Relaxed structures from a DFT study of the threading screw (c-type) dislocation in InN (P63mc)

They can include metastable forms and reference structures, such as a clean host or a free molecule. Learned potentials proposed many of the starting structures, and made any amorphous part.

A clean dipole's atoms and cell (168 In and 168 N atoms), relaxed in r2SCAN:
336
Lattice="19.4724 -21.5027 2.8467 23.0634 21.5027 -2.8412 0 0 5.722" pbc="T T T"
N 29.522 13.33 -1.621
N 18.942 13.318 -1.528
N 22.462 13.33 -1.383
N 26 13.338 -1.416
N 20.684 16.435 -1.262
In 15.356 11.258 -1.163
N 24.233 16.427 -1.206
In 29.562 11.265 -0.987
In 17.127 14.325 -0.952
In 17.128 8.187 -0.935
In 18.906 11.259 -0.87
N 22.455 19.51 -0.924
In 27.785 8.194 -0.839
In 26.011 11.271 -0.778
In 27.796 14.349 -0.762
In 20.676 8.18 -0.732
In 24.237 8.187 -0.698
In 22.455 11.263 -0.738
In 20.675 14.345 -0.704
In 18.885 5.104 -0.629
In 26.023 5.108 -0.58
In 24.234 14.34 -0.647
In 18.885 17.426 -0.583
In 22.455 5.115 -0.526
In 26.02 17.407 -0.464
In 22.453 17.407 -0.442
In 24.231 2.052 -0.25
N 10.136 2.204 -0.051
N 34.757 2.212 0.029
In 1.176 1.008 0.082
In 4.727 1.013 0.085
In 40.164 1.017 0.127
N 8.282 5.189 0.112
In 15.344 -1.076 0.172
In 29.551 -1.078 0.24
In 8.295 1.073 0.177
In 36.599 1.076 0.246
N 36.615 5.203 0.198
N 10.107 8.186 0.446
In 6.48 4.089 0.545
In 27.74 -4.098 0.596
In 38.419 4.095 0.61
N 34.802 8.208 0.581
N 11.908 5.115 0.679
N 33.165 -5.126 0.755
N 32.997 5.129 0.779
In 13.655 -4.174 0.92
In 9.982 4.161 0.94
In 8.249 7.196 0.922
N 13.646 8.183 0.879
In 29.499 -7.212 1.01
In 31.232 -4.178 1.008
In 34.922 4.165 1.029
N 31.27 8.202 1.015
N 15.412 11.267 1.01
N 8.228 -5.087 1.232
N 17.173 8.18 1.238
N 29.515 11.287 1.186
N 17.177 14.365 1.222
In 11.822 -7.16 1.335
N 36.654 -5.096 1.321
N 10.003 -2.007 1.338
N 15.411 5.102 1.254
N 29.499 5.112 1.34
N 27.745 8.193 1.334
N 18.939 11.273 1.303
N 34.887 -2.012 1.418
In 12.072 -1.354 1.428
N 13.657 2.044 1.37
N 31.243 2.05 1.448
In 11.805 7.161 1.355
N 20.691 8.168 1.442
N 22.461 11.275 1.436
N 25.988 11.287 1.395
N 27.762 14.386 1.412
In 10.042 -10.237 1.505
In 33.055 -7.167 1.459
N 4.722 -5.062 1.532
In 32.819 -1.353 1.505
In 11.603 1.366 1.489
N 18.908 5.065 1.547
In 33.108 7.168 1.479
N 24.228 8.176 1.476
In 13.586 10.239 1.523
N 20.697 14.379 1.469
N 24.227 14.373 1.525
In 33.296 1.366 1.569
N 22.457 5.078 1.649
N 26.005 5.072 1.596
N 18.924 17.486 1.595
In 10.07 -4.118 1.749
In 31.334 10.247 1.701
In 15.352 13.311 1.698
N 22.462 17.457 1.732
N 26.002 17.457 1.709
In 8.279 -7.172 1.787
In 34.814 -4.122 1.839
N 6.521 -1.955 1.773
N 38.364 -1.958 1.833
N 17.11 1.959 1.784
N 27.796 1.962 1.841
In 13.571 4.139 1.779
In 15.353 7.182 1.808
N 2.954 -1.992 1.897
N 20.673 1.993 1.905
N 24.236 1.994 1.926
In 31.336 4.143 1.868
In 29.56 7.188 1.914
In 17.131 10.242 1.872
In 29.564 13.318 1.928
In 27.783 10.249 1.993
In 18.906 13.311 2.02
In 18.896 7.155 2.096
In 20.68 10.233 2.082
In 24.235 10.241 2.123
In 26.015 13.324 2.131
In 6.526 -4.075 2.197
In 17.105 4.078 2.213
In 22.456 7.164 2.211
In 26.014 7.16 2.156
In 22.454 13.317 2.164
N 18.907 -1.084 2.256
N 22.453 -1.068 2.255
N 25.996 -1.086 2.294
N 1.174 1.069 2.254
N 4.723 1.085 2.257
N 40.165 1.088 2.298
In 27.802 4.08 2.277
In 20.669 16.395 2.284
In 24.236 16.387 2.341
N 15.351 -1.169 2.353
N 29.547 -1.169 2.42
N 8.279 1.179 2.357
N 36.614 1.181 2.426
In 20.671 4.095 2.389
In 24.236 4.096 2.412
In 8.311 -0.972 2.491
In 15.314 0.985 2.503
N 20.651 -16.366 2.638
N 20.673 -4.131 2.568
N 24.227 -4.137 2.591
In 36.577 -0.97 2.561
In 29.587 0.985 2.57
In 22.463 19.451 2.622
N 24.207 -16.36 2.696
N 17.093 -16.347 2.742
N 17.115 -4.157 2.704
In 1.175 -1.037 2.713
In 4.739 -1.029 2.666
In 40.149 -1.027 2.708
In 18.888 1.03 2.671
In 22.452 1.037 2.718
In 26.014 1.028 2.71
N 6.513 4.155 2.715
N 22.434 -13.308 2.823
N 18.889 -7.195 2.833
N 22.444 -7.189 2.776
N 27.779 -4.162 2.767
N 38.384 4.162 2.78
N 18.878 -13.31 2.855
N 20.661 -10.25 2.866
N 24.216 -10.248 2.908
N 26.006 -7.207 2.892
N 25.986 -13.299 2.967
N 17.107 -10.257 2.996
N 15.32 -13.274 3.059
N 27.786 -10.28 3.117
N 15.331 -7.236 3.073
N 13.569 -4.258 3.098
In 17.16 -2.038 3.125
In 20.684 -2.03 3.051
In 24.214 -2.034 3.071
In 2.944 2.028 3.054
In 6.468 2.037 3.131
N 10.06 4.245 3.118
N 8.299 7.23 3.089
N 29.554 -7.247 3.178
N 31.319 -4.265 3.185
In 27.736 -2.042 3.18
In 38.426 2.042 3.189
N 34.844 4.254 3.207
In 18.884 -17.423 3.272
In 22.421 -17.43 3.251
N 13.522 -10.23 3.29
In 22.445 -5.107 3.335
In 18.922 -5.112 3.39
In 25.97 -5.12 3.437
In 20.66 -14.355 3.464
In 24.19 -14.35 3.522
N 31.352 -10.247 3.467
In 20.677 -8.191 3.516
In 24.201 -8.188 3.549
N 11.744 -7.145 3.51
In 13.651 -2.148 3.503
In 9.98 2.133 3.523
N 11.883 7.143 3.53
In 17.122 -14.338 3.578
In 18.905 -11.278 3.598
In 22.432 -11.272 3.558
N 33.131 -7.158 3.634
In 15.423 -5.169 3.649
In 31.244 -2.153 3.581
In 34.915 2.141 3.602
In 25.959 -11.265 3.69
N 9.979 -10.217 3.679
In 17.157 -8.209 3.66
In 29.463 -5.175 3.733
In 8.208 5.162 3.664
In 36.697 5.169 3.749
N 33.033 7.157 3.654
N 13.649 10.218 3.697
In 15.358 -11.245 3.806
In 27.728 -8.222 3.753
In 13.597 -14.299 3.868
N 9.98 -4.016 3.929
N 31.279 10.237 3.874
N 15.421 13.305 3.871
In 29.521 -11.269 3.98
In 13.587 -8.183 3.976
N 8.222 -7.127 3.961
N 34.9 -4.023 4.018
N 13.643 4.015 3.96
N 31.269 4.022 4.049
N 15.406 7.128 3.982
In 10.041 8.181 3.994
N 17.177 10.219 4.045
In 31.289 -8.19 4.11
N 29.515 7.14 4.088
In 34.874 8.19 4.128
In 11.809 -11.259 4.152
In 11.848 -5.105 4.202
In 11.777 5.103 4.225
N 27.754 10.235 4.166
In 33.036 -5.111 4.301
N 11.422 -0.389 4.269
N 33.468 -0.391 4.347
In 33.131 5.111 4.325
N 18.928 7.118 4.27
N 25.994 7.126 4.33
N 20.701 10.22 4.255
N 24.23 10.23 4.297
In 10.051 -8.186 4.409
N 6.48 -4.013 4.375
N 17.145 4.013 4.391
N 22.463 7.132 4.383
In 13.576 8.185 4.428
N 27.769 4.017 4.456
N 20.688 4.047 4.563
N 24.23 4.048 4.586
In 31.339 8.193 4.564
N 8.195 -0.86 4.682
N 15.409 0.857 4.695
In 8.282 -5.13 4.779
N 4.701 -0.958 4.84
N 36.689 -0.859 4.751
N 29.498 0.857 4.763
N 18.918 0.96 4.846
In 15.344 5.129 4.802
In 36.602 -5.135 4.867
In 9.893 -2.11 4.922
N 1.171 -0.977 4.886
N 40.18 -0.955 4.882
N 22.456 0.979 4.892
N 25.992 0.958 4.885
In 13.701 2.093 4.948
In 29.564 5.134 4.889
In 34.996 -2.114 5.002
In 31.199 2.097 5.027
In 4.741 -5.104 5.077
N 12.03 0.232 5.061
N 32.865 0.233 5.139
N 20.677 -2.084 5.223
N 24.229 -2.09 5.243
N 2.952 2.083 5.226
N 17.122 -2.119 5.299
In 6.497 -2.028 5.315
In 17.118 2.027 5.326
N 6.515 2.114 5.306
N 18.872 -17.367 5.444
N 22.428 -17.373 5.422
In 2.95 -2.052 5.444
N 27.781 -2.125 5.354
In 38.39 -2.028 5.375
In 27.784 2.027 5.383
N 38.373 2.122 5.364
N 22.449 -5.14 5.506
In 20.674 2.052 5.451
N 20.657 -14.317 5.634
N 26.004 -5.16 5.609
N 18.897 -5.147 5.561
N 13.52 -2.223 5.649
N 17.093 -14.298 5.749
N 24.212 -14.312 5.692
N 22.44 -11.257 5.727
N 20.668 -8.199 5.686
N 24.222 -8.198 5.719
N 31.376 -2.23 5.727
N 18.885 -11.26 5.767
N 17.118 -8.212 5.828
N 15.354 -5.199 5.818
In 18.903 -1.013 5.806
In 22.451 -1.008 5.805
In 25.995 -1.017 5.845
In 18.885 -19.47 5.919
N 25.993 -11.252 5.858
N 27.777 -8.235 5.923
N 29.539 -5.212 5.903
N 13.544 -14.261 6.037
N 15.313 -11.227 5.976
In 20.68 -4.075 6.119
In 24.215 -4.081 6.142
In 20.656 -16.399 6.19
In 24.179 -16.394 6.247
N 29.579 -11.275 6.153
N 13.52 -8.187 6.15
In 17.13 -16.385 6.292
N 11.748 -11.255 6.325
N 31.362 -8.208 6.285
In 22.44 -7.151 6.328
In 17.152 -4.093 6.256
In 18.899 -13.32 6.407
In 22.424 -13.316 6.375
In 20.669 -10.235 6.419
In 18.912 -7.158 6.385
In 25.976 -7.168 6.443
N 11.721 -5.113 6.377
In 25.946 -13.3 6.521
In 24.196 -10.23 6.461
In 15.37 -13.285 6.611
In 17.142 -10.244 6.55
N 9.982 -8.18 6.581
In 15.382 -7.205 6.628
In 27.741 -10.263 6.669
In 13.579 -10.236 6.838
In 31.291 -10.244 7.016
N 18.869 -19.413 8.092

A clean dipole's atoms and cell (168 In and 168 N atoms), relaxed in r2SCAN:
336
Lattice="19.5293 -21.4396 2.6643 23.1441 21.4396 -3.2748 0 0 5.722" pbc="T T T"
N 27.841 14.805 -1.978
N 26.074 11.719 -1.923
N 17.234 14.785 -1.876
N 18.992 11.723 -1.829
N 22.532 11.728 -1.79
N 24.305 14.803 -1.777
N 20.767 14.804 -1.747
In 29.668 9.662 -1.551
N 22.536 17.885 -1.571
N 26.068 17.886 -1.648
In 27.891 12.735 -1.359
In 15.394 9.684 -1.291
In 27.9 6.606 -1.172
In 26.112 9.676 -1.201
In 17.19 12.729 -1.217
In 18.968 9.686 -1.098
In 22.537 9.689 -1.06
In 20.757 12.743 -1.098
In 24.328 12.738 -1.14
In 18.979 15.799 -1.063
In 26.103 15.796 -1.112
N 36.74 3.633 -1.005
In 17.181 6.642 -1.027
In 22.543 15.802 -1.008
In 29.603 3.444 -0.859
In 20.744 6.639 -0.893
In 24.31 6.641 -0.923
In 20.762 18.868 -0.818
In 24.314 18.864 -0.816
In 18.957 3.591 -0.659
In 22.489 3.589 -0.59
In 26.008 3.596 -0.625
N 33.201 3.968 -0.574
In 34.964 2.506 -0.504
In 38.536 2.555 -0.491
N 4.774 3.608 -0.368
In 17.257 0.544 -0.313
In 20.778 0.526 -0.263
N 32.57 1.886 -0.278
N 34.945 6.743 -0.334
In 24.318 0.528 -0.21
N 32.293 3.113 -0.162
In 27.864 0.546 -0.096
N 8.38 3.573 -0.01
In 36.745 5.6 0.015
In 18.966 -2.532 0.091
In 22.525 -2.538 0.095
In 2.964 2.537 0.141
N 33.121 9.706 0.128
In 26.075 -2.526 0.237
N 31.47 -3.562 0.309
In 15.411 -2.506 0.262
N 10.808 0.525 0.307
In 6.505 2.508 0.29
N 10.144 6.598 0.402
N 31.233 6.644 0.372
N 33.202 -6.638 0.512
In 27.846 -5.578 0.619
In 29.611 -2.486 0.601
In 33.206 5.854 0.566
N 11.895 9.682 0.576
N 29.577 9.703 0.624
N 9.892 -3.532 0.738
N 12.016 3.543 0.706
In 13.636 -5.605 0.804
N 35.015 -3.597 0.802
In 31.359 0.413 0.787
In 8.276 5.605 0.829
N 13.689 6.613 0.836
N 27.833 12.762 0.814
In 29.606 -8.673 0.869
N 8.219 -6.627 0.906
N 33.302 -0.593 0.897
N 15.437 9.684 0.881
In 31.371 -5.603 1.005
N 38.531 -3.558 1.029
In 11.824 -2.684 0.987
In 10.086 2.706 0.969
N 27.816 6.578 1.006
N 26.067 9.67 0.972
N 17.216 12.741 0.953
N 24.302 12.752 1.031
In 11.834 -8.657 1.063
N 11.049 -0.311 1.098
N 17.208 6.601 1.145
In 10.073 8.651 1.095
In 31.411 8.67 1.064
N 18.982 9.671 1.073
N 22.525 9.675 1.111
N 20.759 12.751 1.072
N 18.996 15.823 1.108
N 26.067 15.838 1.06
In 33.147 -8.69 1.192
N 36.779 -0.475 1.217
N 24.284 6.598 1.249
N 22.534 15.833 1.163
N 40.302 -0.474 1.344
N 29.441 3.421 1.273
N 15.446 3.511 1.294
In 11.865 5.601 1.333
N 20.747 6.599 1.279
In 29.665 11.739 1.311
In 34.948 -5.671 1.384
In 10.049 -5.599 1.36
N 6.446 -3.536 1.365
In 33.167 -2.655 1.36
N 20.771 18.916 1.354
N 24.301 18.917 1.356
In 8.294 -8.692 1.529
N 18.966 3.528 1.513
N 25.977 3.523 1.544
In 13.622 8.674 1.452
In 15.397 11.738 1.535
N 22.486 3.528 1.579
In 29.624 5.545 1.554
In 27.886 8.659 1.55
In 26.107 11.722 1.627
In 27.88 14.783 1.571
In 36.733 -2.577 1.704
N 8.165 -0.368 1.711
N 13.715 0.345 1.696
N 35.054 2.647 1.675
N 38.555 2.616 1.681
In 17.179 8.678 1.721
In 18.974 11.725 1.723
In 17.204 14.769 1.676
In 15.4 5.614 1.777
In 20.751 8.677 1.845
In 24.318 8.678 1.8
In 22.54 11.73 1.762
In 20.762 14.782 1.805
In 24.322 14.783 1.774
In 6.515 -5.633 1.873
N 4.658 -0.47 1.915
N 17.245 0.451 1.859
N 20.77 0.456 1.908
In 34.977 0.507 1.908
In 13.654 2.507 1.913
In 26.088 17.838 1.901
In 8.243 -2.522 1.951
N 1.152 -0.475 1.968
N 24.311 0.448 1.963
In 18.961 5.626 2.003
In 26.082 5.629 1.962
In 22.54 17.844 1.979
N 27.856 0.405 2.074
In 38.529 0.504 2.1
In 22.523 5.625 2.063
N 17.166 -17.812 2.203
N 20.728 -17.825 2.198
In 42.065 0.502 2.151
N 36.722 5.689 2.19
In 4.718 -2.585 2.332
N 18.952 -2.607 2.265
N 22.531 -2.607 2.269
N 2.979 2.606 2.316
In 17.184 2.571 2.252
In 27.722 2.561 2.35
N 15.359 -2.63 2.438
N 26.105 -2.606 2.408
In 20.722 2.565 2.362
In 24.243 2.563 2.396
N 18.935 -14.776 2.461
N 22.516 -14.784 2.489
N 20.738 -5.649 2.502
N 6.556 2.624 2.465
In 36.803 3.562 2.542
N 15.346 -14.766 2.59
N 20.729 -11.735 2.602
N 22.524 -8.692 2.63
N 17.157 -5.639 2.623
N 24.318 -5.648 2.563
N 26.093 -14.799 2.683
N 17.146 -11.728 2.688
N 24.31 -11.737 2.682
N 18.941 -8.687 2.653
In 15.494 -0.483 2.691
In 19.005 -0.495 2.706
In 22.534 -0.499 2.739
In 6.408 0.478 2.725
In 30.874 2.455 2.663
In 33.342 3.546 2.738
N 33.188 5.702 2.709
In 18.943 -18.89 2.777
N 26.105 -8.68 2.772
N 27.897 -5.598 2.793
N 29.702 -2.495 2.783
In 26.069 -0.489 2.843
In 2.913 0.495 2.763
N 27.884 -11.752 2.915
N 15.366 -8.668 2.857
N 13.583 -11.679 2.953
N 29.658 -8.669 3.043
N 13.573 -5.641 2.978
In 20.744 -3.557 3.035
N 8.337 5.627 3.003
In 17.159 -15.822 3.104
In 20.718 -15.828 3.071
In 24.3 -3.558 3.102
In 17.19 -3.543 3.131
N 11.805 -2.61 3.129
In 29.666 -0.346 3.139
N 10.116 2.561 3.106
In 24.267 -15.84 3.182
N 11.768 -8.644 3.241
N 31.442 -5.567 3.182
In 12.25 -0.491 3.236
In 9.651 0.441 3.205
In 4.738 3.552 3.179
In 35.025 6.664 3.215
N 31.368 8.623 3.244
In 18.948 -12.76 3.273
In 22.504 -12.761 3.281
In 20.734 -9.692 3.318
In 18.964 -6.62 3.282
In 22.519 -6.624 3.254
In 27.86 -3.504 3.338
N 10.123 8.642 3.271
In 15.39 -12.756 3.434
In 26.054 -12.765 3.449
In 17.179 -9.691 3.422
In 24.292 -9.687 3.383
N 33.193 -8.675 3.366
In 26.08 -6.609 3.394
In 15.422 -6.616 3.505
N 9.987 -5.548 3.541
In 13.671 -3.573 3.528
N 33.263 -2.537 3.533
In 8.254 3.55 3.534
N 11.909 5.54 3.512
N 29.612 11.716 3.486
In 27.839 -9.698 3.596
N 34.986 -5.638 3.556
N 13.663 8.64 3.626
In 13.624 -9.653 3.706
N 8.228 -8.653 3.706
In 29.609 -6.609 3.689
N 29.556 5.478 3.747
N 27.834 8.625 3.726
In 33.205 9.675 3.669
N 15.436 11.724 3.708
In 11.87 -12.701 3.792
In 31.373 -9.704 3.904
In 11.838 -6.599 3.937
In 31.351 -3.515 3.858
N 36.773 -2.544 3.879
N 15.451 5.581 3.948
In 31.414 6.548 3.893
In 10.071 6.591 3.946
N 17.209 8.657 3.893
N 6.449 -5.596 4.045
N 20.756 8.652 4.015
N 24.296 8.65 3.971
In 10.067 -9.698 4.135
In 33.138 -6.632 4.061
N 8.158 -2.476 4.133
N 35.158 0.571 4.068
N 13.747 2.468 4.092
N 26.05 5.566 4.133
In 11.841 9.68 4.124
In 11.865 3.5 4.239
N 18.98 5.581 4.175
N 22.518 5.578 4.234
In 10.053 -3.511 4.266
N 38.586 0.579 4.272
N 42.077 0.563 4.32
In 34.986 -3.651 4.354
N 17.215 2.503 4.422
In 13.614 6.612 4.384
In 8.3 -6.626 4.451
N 4.681 -2.517 4.503
In 33.56 -0.684 4.521
N 27.685 2.443 4.52
N 20.73 2.503 4.531
In 38.526 -3.608 4.579
N 24.236 2.493 4.561
In 36.853 -0.555 4.771
In 15.409 3.599 4.841
In 6.501 -3.609 4.911
N 15.529 -0.592 4.869
N 19.017 -0.56 4.874
N 22.554 -0.557 4.909
In 40.321 -0.526 4.895
N 2.907 0.562 4.93
N 6.371 0.597 4.902
N 18.95 -18.834 4.95
N 26.116 -0.565 5.015
N 20.723 -15.776 5.244
N 20.742 -3.596 5.208
N 17.149 -15.764 5.277
N 17.148 -3.591 5.305
N 24.327 -3.597 5.276
In 8.168 -0.517 5.287
N 29.778 -0.517 5.32
In 13.735 0.52 5.269
N 24.296 -15.787 5.354
N 18.937 -12.721 5.446
N 22.529 -6.638 5.426
N 22.517 -12.731 5.453
N 20.73 -9.679 5.49
N 18.94 -6.631 5.454
N 27.923 -3.568 5.515
In 4.66 -0.553 5.467
In 1.157 -0.532 5.52
N 15.356 -12.709 5.608
N 26.09 -12.749 5.622
N 17.146 -9.669 5.595
N 24.315 -9.684 5.556
N 26.117 -6.632 5.569
In 20.723 -17.873 5.748
N 15.354 -6.612 5.678
N 13.528 -3.564 5.71
In 17.182 -17.867 5.753
N 27.881 -9.707 5.77
N 13.566 -9.641 5.879
N 29.668 -6.636 5.863
In 18.943 -14.803 6.011
In 22.495 -14.807 6.038
N 11.8 -12.692 5.963
In 15.392 -14.8 6.135
N 31.423 -9.718 6.077
N 11.76 -6.595 6.117
In 20.741 -5.599 6.052
In 24.297 -5.6 6.114
In 26.037 -14.814 6.232
In 17.173 -11.732 6.237
In 20.727 -11.736 6.153
In 24.281 -11.736 6.232
In 18.957 -8.663 6.204
In 22.513 -8.667 6.181
In 17.189 -5.586 6.174
N 10.003 -9.697 6.313
In 26.07 -8.665 6.32
In 15.406 -8.653 6.407
In 27.834 -11.755 6.462
In 13.632 -11.705 6.503
